Relaxed structures from a DFT study of these cases:
- bis(ethylbenzene)molybdenum adsorbed on a full inhibitor layer of aniline (bound by aniline → C6H6N* + ½ H2; 2.6 per nm²) on bare Mo(110)
- the reaction Mo(PhEt)2 → C16H19Mo* + H* (by C-H scission; Mo(PhEt)2 = bis(ethylbenzene)molybdenum) at a full inhibitor layer of aniline (bound by aniline → C6H6N* + ½ H2; 2.6 per nm²) on bare Mo(110)
- the reaction Mo(PhEt)2 → Mo(PhEt)* + PhEt* (Mo(PhEt)2 = bis(ethylbenzene)molybdenum) at a full inhibitor layer of aniline (bound by aniline → C6H6N* + ½ H2; 2.6 per nm²) on bare Mo(110)
- bis(ethylbenzene)molybdenum adsorbed on a full inhibitor layer of aniline (bound by aniline → C6H6N* + ½ H2; 2.6 per nm²), less one molecule per cell, on bare Mo(110)
- the reaction Mo(PhEt)2 → C16H19Mo* + H* (by C-H scission; Mo(PhEt)2 = bis(ethylbenzene)molybdenum) at a full inhibitor layer of aniline (bound by aniline → C6H6N* + ½ H2; 2.6 per nm²), less one molecule per cell, on bare Mo(110)

They can include metastable forms and reference structures, such as a clean host or a free molecule. Learned potentials proposed many of the starting structures, and made any amorphous part.

A slab (C34H38Mo89N3), relaxed in r2SCAN+rVV10 with the first 44 atoms held:
164
Lattice="12.9631 0 0 -6.1003 11.8623 0 0 0 27.5" pbc="T T F"
Mo 6.482 0 6
Mo 9.15 0.539 6
Mo 11.819 1.078 6
Mo 1.525 1.618 6
Mo 4.194 2.157 6
Mo 6.863 2.696 6
Mo 9.532 3.235 6
Mo -0.762 3.774 6
Mo 1.906 4.314 6
Mo 4.575 4.853 6
Mo 7.244 5.392 6
Mo -3.05 5.931 6
Mo -0.381 6.47 6
Mo 2.288 7.01 6
Mo 4.957 7.549 6
Mo 7.625 8.088 6
Mo -2.669 8.627 6
Mo 0 9.166 6
Mo 2.669 9.706 6
Mo 5.338 10.245 6
Mo -4.957 10.784 6
Mo -2.288 11.323 6
Mo 0 0 8.223
Mo 2.669 0.539 8.223
Mo 5.338 1.078 8.223
Mo 8.007 1.618 8.223
Mo 10.676 2.157 8.223
Mo 0.381 2.696 8.223
Mo 3.05 3.235 8.223
Mo 5.719 3.774 8.223
Mo 8.388 4.314 8.223
Mo -1.906 4.853 8.223
Mo 0.763 5.392 8.223
Mo 3.431 5.931 8.223
Mo 6.1 6.47 8.223
Mo 8.769 7.01 8.223
Mo -1.525 7.549 8.223
Mo 1.144 8.088 8.223
Mo 3.813 8.627 8.223
Mo 6.482 9.166 8.223
Mo -3.813 9.706 8.223
Mo -1.144 10.245 8.223
Mo 1.525 10.784 8.223
Mo 4.194 11.323 8.223
Mo 6.463 0.025 10.445
Mo 11.823 1.061 10.448
Mo 1.54 1.587 10.395
Mo 6.878 2.696 10.429
Mo 9.549 3.229 10.427
Mo 4.583 4.871 10.432
Mo 4.946 7.535 10.391
Mo -4.944 10.781 10.426
Mo 9.177 0.528 10.486
Mo 4.194 2.172 10.472
Mo -0.777 3.794 10.453
Mo 1.922 4.318 10.474
Mo 7.228 5.404 10.462
Mo 9.89 5.94 10.452
Mo -0.355 6.456 10.474
Mo 2.281 7 10.456
Mo 7.63 8.088 10.468
Mo -2.668 8.625 10.482
Mo -0.002 9.173 10.454
Mo 2.634 9.727 10.462
Mo 5.34 10.245 10.46
Mo -2.286 11.318 10.503
Mo 0.495 2.65 12.528
Mo 3.9 8.621 12.538
Mo 5.391 1.153 12.645
Mo 7.967 1.681 12.63
Mo 3.063 3.264 12.574
Mo 8.472 4.294 12.605
Mo -1.858 4.854 12.629
Mo 6.141 6.514 12.603
Mo -1.551 7.557 12.63
Mo 6.48 9.208 12.55
Mo 1.52 10.786 12.608
Mo 6.847 11.85 12.625
Mo 2.712 0.462 12.673
Mo 10.739 2.144 12.69
Mo 5.704 3.853 12.656
Mo 0.716 5.451 12.743
Mo 3.43 5.945 12.66
Mo 8.771 7.009 12.732
Mo 1.166 8.065 12.735
Mo -3.854 9.679 12.705
Mo -1.066 10.239 12.673
Mo 4.133 11.396 12.762
H 3.647 1.647 13.714
N -0.625 4.642 14.372
N 7.369 6.21 14.359
N 2.7 10.61 14.39
C -3.106 10.914 14.512
C -0.609 3.227 14.556
C 7.155 4.792 14.564
C 2.759 9.189 14.591
C 0.666 2.586 14.713
C 4.082 8.622 14.718
H -0.952 11.407 14.657
C 0.68 1.137 14.757
C 11.161 1.063 14.82
C 6.781 1.943 14.801
C 8.114 2.502 14.801
C 11.137 2.507 14.836
C 8.303 3.953 14.795
C 1.75 6.928 14.815
C 4.205 7.178 14.756
Mo -2.423 8.793 14.823
H -5.151 10.208 14.818
C 12.443 0.369 14.867
C 5.654 2.843 14.883
C 5.837 4.254 14.851
C 3.073 6.327 14.883
C 1.598 8.369 14.873
H 1.59 0.695 15.137
H 5.164 6.807 15.096
C -1.784 10.833 15.117
H 1.487 3.148 15.153
H -0.871 5.149 15.219
H -2.966 6.415 15.237
H 7.295 6.772 15.208
H 4.867 9.238 15.153
C -4.139 10.186 15.216
H 2.486 11.141 15.234
H 10.341 0.559 15.322
H 6.675 0.97 15.271
H 8.849 1.908 15.329
H 4.719 2.465 15.278
H 9.138 4.397 15.322
H 5.07 4.892 15.259
H 0.973 6.323 15.262
H 0.702 8.814 15.286
H 10.361 3.044 15.354
H 3.168 5.382 15.408
H 6.377 11.316 15.445
H -0.632 7.006 15.717
C -2.651 6.557 16.28
C -3.903 9.51 16.446
C -1.566 10.287 16.427
H 0.536 10.628 16.41
C -1.31 6.842 16.552
H 8.26 8.964 16.93
H 8.388 6.077 17.129
C -2.641 9.635 17.062
C -0.273 10.538 17.143
H 1.196 5.132 17.236
C 9.425 6.317 17.335
H 5.506 0.816 17.362
H 1.107 7.653 17.389
H -0.029 9.687 17.785
C -0.826 6.871 17.871
H -2.46 9.132 18.005
C -0.347 11.815 17.985
C 1.346 5.663 18.179
C 0.642 7.025 18.153
H 2.42 5.782 18.333
H 6.706 0.153 18.478
C -3.076 6.359 18.638
H -1.119 11.726 18.751
C -1.727 6.628 18.9
H 0.947 5.034 18.977
H 0.782 7.523 19.116
H 9.21 6.159 19.46
H -1.37 6.619 19.925
